Relaxed structures from a DFT study of anatase TiO2 with 1 B for Ti and 1 interstitial H in 8 formula units; lowest arrangement found, stress-free

They can include metastable forms, forms that only their symmetry keeps from distorting, and reference structures, such as a clean host or a free molecule. Many lattices were held, and may come from another functional. Learned potentials proposed many of the starting structures, and made any amorphous part.

A crystal, started in the anatase structure (1 B, 1 H, 16 O and 7 Ti atoms), loosely relaxed in PBEsol with the lattice free:
25
Lattice="3.8269 3.8 0.0499 3.7351 -3.7082 -0.0484 -0.002 -0.1215 -9.5512" pbc="T T T"
O 3.865 -1.916 -9.162
O 3.687 1.828 -9.082
O 7.444 -0.036 -7.552
O 3.963 -0.045 -7.526
Ti 3.728 -1.884 -7.274
Ti 3.846 1.849 -7.019
O 1.924 -1.848 -6.825
O 1.901 1.466 -6.544
B 1.367 1.106 -5.303
O 3.849 -2.038 -5.216
O 3.939 2.089 -5.15
Ti 1.889 -1.826 -4.747
H 6.531 -0.56 -4.7
O 1.92 0.187 -4.451
O 5.81 0.066 -4.356
O 1.889 -1.771 -2.892
O 5.629 -1.758 -2.509
Ti 5.677 0.035 -2.36
Ti 1.894 0.15 -2.34
O 3.745 -3.685 -2.006
O 3.795 0.128 -1.957
O 1.901 -0.042 -0.373
O 5.685 0.229 -0.378
Ti 0.01 -0.001 -0.002
Ti 3.82 0.131 -0.012

A crystal, started in the anatase structure (1 B, 1 H, 16 O and 7 Ti atoms), loosely relaxed in PBEsol with the lattice free:
25
Lattice="3.7806 3.752 0.0328 3.7935 -3.7646 -0.0694 0.0452 -0.1262 -9.5376" pbc="T T T"
Ti 3.847 -0.028 -9.536
O 3.965 -1.87 -9.121
O 3.762 1.902 -9.104
O 3.999 -0.026 -7.537
O 7.456 0.008 -7.519
Ti 3.893 1.934 -7.23
Ti 3.84 -1.844 -7.044
O 1.908 -1.748 -6.791
O 2.001 1.522 -6.549
B 2.523 1.188 -5.298
O 3.749 -1.681 -5.208
O 3.74 1.835 -5.119
Ti 2.018 -1.723 -4.75
H 6.611 -0.472 -4.698
O 1.983 0.268 -4.444
O 5.912 0.136 -4.342
O 1.788 -1.674 -2.884
O 5.748 -1.721 -2.522
Ti 5.664 0.069 -2.362
Ti 1.893 0.231 -2.327
O 3.797 -3.519 -1.991
O 3.792 0.091 -1.96
O 1.911 0.057 -0.359
O 5.687 0.255 -0.386
Ti 3.779 -3.555 -0.07

A crystal, started in the anatase structure (1 B, 1 H, 16 O and 7 Ti atoms), loosely relaxed in PBEsol with the lattice free:
25
Lattice="3.7742 3.8039 0.06 3.7339 -3.7634 -0.0652 0.0066 -0.1555 -9.5057" pbc="T T T"
Ti 3.693 -0.259 -9.38
O 3.48 -2.111 -9.143
O 3.824 1.709 -9.054
O 3.592 -0.233 -7.492
O 3.89 3.562 -7.493
Ti 3.65 -2.206 -7.162
Ti 3.742 1.719 -7.096
O 5.566 -1.986 -6.746
O 5.584 1.508 -6.697
O 3.711 -2.437 -5.158
O 3.738 1.93 -5.078
O 2.333 -0.247 -4.678
Ti 1.769 1.641 -4.742
Ti 5.525 1.644 -4.635
H 3.304 -0.261 -4.477
O 5.257 -0.289 -4.342
O 5.634 1.619 -2.824
O 1.82 1.555 -2.691
Ti 5.545 -0.126 -2.362
O 3.581 0.037 -1.947
O 3.574 3.492 -1.876
B 2.349 0.639 -1.824
O 1.825 0.327 -0.559
O 5.489 -0.154 -0.337
Ti 3.683 3.689 -0.074

A crystal, started in the anatase structure (1 B, 1 H, 16 O and 7 Ti atoms), loosely relaxed in PBEsol with the lattice free:
25
Lattice="3.7734 3.7632 0.0106 3.813 -3.8024 -0.0951 0.1047 -0.1312 -9.4373" pbc="T T T"
Ti 7.601 -0.236 -9.477
O 3.709 -1.994 -9.16
O 4.014 1.735 -9.142
O 0.158 -0.14 -7.524
O 3.861 -0.149 -7.533
Ti 3.892 -2.005 -7.199
Ti 3.951 1.693 -7.121
O 5.805 1.676 -6.778
O 1.999 1.762 -6.713
O 3.945 -2.224 -5.211
O 3.948 1.872 -5.179
Ti 1.959 1.72 -4.79
Ti 5.763 1.684 -4.727
O 5.773 -0.244 -4.425
O 2.417 -0.147 -4.444
H 2.957 -0.163 -3.595
O 5.606 1.675 -2.904
O 1.814 1.667 -2.697
Ti 5.652 -0.065 -2.467
O 3.849 -3.657 -2.086
O 3.844 -0.169 -2.069
B 1.273 0.743 -1.849
O 1.812 0.367 -0.608
O 5.685 -0.151 -0.459
Ti 3.742 -0.053 -0.24

A crystal, started in the anatase structure (1 B, 1 H, 16 O and 7 Ti atoms), relaxed in PBEsol with the lattice free:
25
Lattice="3.7346 3.7242 0.0523 3.8193 -3.8091 0.0705 -0.1522 0.0227 -9.5434" pbc="T T T"
Ti 3.668 -3.739 -9.423
Ti 3.686 -0.005 -9.446
O 3.557 -1.884 -9.084
O 3.727 1.878 -9.094
O 3.729 -0.002 -7.496
O 7.345 -0.041 -7.438
Ti 3.521 1.88 -7.097
Ti 3.752 -1.882 -7.047
O 1.738 1.817 -7.03
O 1.736 -1.786 -6.649
O 3.697 -1.79 -5.134
O 3.501 1.889 -5.04
Ti 1.922 -1.779 -4.829
H 4.765 -0.608 -4.698
O 2.004 0.109 -4.296
O 5.378 0.077 -4.276
B 2.598 1.362 -4.174
O 2.247 1.884 -2.922
O 1.913 -1.86 -2.709
Ti 5.717 -0.021 -2.313
Ti 1.916 -0.065 -2.233
O 3.883 -3.64 -1.924
O 3.856 -0.121 -1.904
O 5.712 -0.172 -0.353
O 1.923 0.076 -0.344

A crystal, started in the anatase structure (1 B, 1 H, 16 O and 7 Ti atoms), relaxed in r2SCAN+rVV10 with the lattice free:
25
Lattice="3.7441 3.7346 0.0541 3.8151 -3.8055 0.0623 -0.1451 0.0099 -9.5027" pbc="T T T"
Ti 3.661 -3.752 -9.388
Ti 3.695 -0.022 -9.405
O 3.745 1.87 -9.06
O 3.551 -1.895 -9.049
O 3.782 -0.016 -7.453
O 7.316 -0.047 -7.407
Ti 3.539 1.867 -7.066
Ti 3.77 -1.903 -7.009
O 1.754 1.754 -7.002
O 1.74 -1.755 -6.633
O 3.695 -1.836 -5.106
O 3.518 1.913 -5.005
Ti 1.922 -1.76 -4.813
H 4.799 -0.573 -4.703
O 2.037 0.125 -4.287
O 5.397 0.091 -4.281
B 2.616 1.377 -4.153
O 2.254 1.89 -2.904
O 1.878 -1.855 -2.699
Ti 5.709 -0.013 -2.313
Ti 1.903 -0.056 -2.226
O 3.871 -3.62 -1.934
O 3.853 -0.131 -1.905
O 5.713 -0.175 -0.356
O 1.919 0.086 -0.338

A crystal, started in the anatase structure (1 B, 1 H, 16 O and 7 Ti atoms), relaxed in LDA with the lattice free:
25
Lattice="3.6947 3.6884 0.0463 3.7843 -3.7783 0.0613 -0.1331 0.0189 -9.4503" pbc="T T T"
Ti 3.667 -0.019 -9.36
Ti 3.649 -3.72 -9.341
O 3.526 -1.876 -8.998
O 3.715 1.854 -9.015
O 7.281 -0.055 -7.374
O 3.73 -0.013 -7.425
Ti 3.733 -1.875 -6.98
Ti 3.515 1.855 -7.031
O 1.741 1.767 -6.949
O 1.747 -1.78 -6.59
O 3.689 -1.757 -5.071
O 3.491 1.883 -4.994
Ti 1.913 -1.77 -4.772
H 4.694 -0.642 -4.663
O 1.992 0.115 -4.27
O 5.323 0.063 -4.253
B 2.58 1.358 -4.146
O 2.231 1.873 -2.899
O 1.881 -1.836 -2.695
Ti 5.661 -0.022 -2.312
Ti 1.898 -0.047 -2.222
O 3.842 -3.585 -1.919
O 3.81 -0.118 -1.901
O 5.654 -0.198 -0.364
O 1.903 0.081 -0.341
